Relaxed structures from a DFT study of the gas-phase oxidative addition Ir(CH2CHCH2)(CO)3 + HCl → IrH(CH2CHCH2)Cl(CO)3

They can include metastable forms and fragments. Learned potentials proposed many of the starting structures.

A free molecule (6 C, 1 Cl, 6 H, 1 Ir and 3 O atoms, singlet), relaxed in ωB97X-D3(BJ):
17
pbc="F F F"
Ir -0.606 0.881 -0.635
C 0.802 -2.258 1.495
H 0.923 -2.927 0.635
H 0.623 -2.724 2.469
C 0.881 -0.93 1.36
H 0.755 -0.301 2.252
C 1.112 -0.208 0.07
H 1.384 -0.903 -0.738
H 1.957 0.488 0.184
C -2.186 1.858 -1.317
O -3.087 2.413 -1.718
C -1.473 -0.865 -0.612
O -1.936 -1.895 -0.592
C 0.512 2.455 -0.472
O 1.206 3.341 -0.357
Cl 0.169 0.497 -2.908
H -1.037 1.077 0.887
